Relaxed crystal structures

Sc10Sn3Te3 (P-62m), relaxed in r2SCAN:
{"group": "P-62m", "cell": {"a": 8.479, "c": 5.924}, "sites": [["Sc", "3f", 0.2451, 0, 0], ["Sc", "3g", 0.7534, 0, 0.5], ["Sc", "4h", "1/3", "2/3", 0.2499], ["Sn", "3f", 0.613, 0, 0], ["Te", "3g", 0.3855, 0, 0.5]]}

ScPdZn2 (Fm-3m), relaxed in r2SCAN:
{"group": "Fm-3m", "cell": {"a": 6.276}, "sites": [["Sc", "4a", 0, 0, 0], ["Pd", "4b", 0.5, 0.5, 0.5], ["Zn", "8c", 0.25, 0.25, 0.25]]}
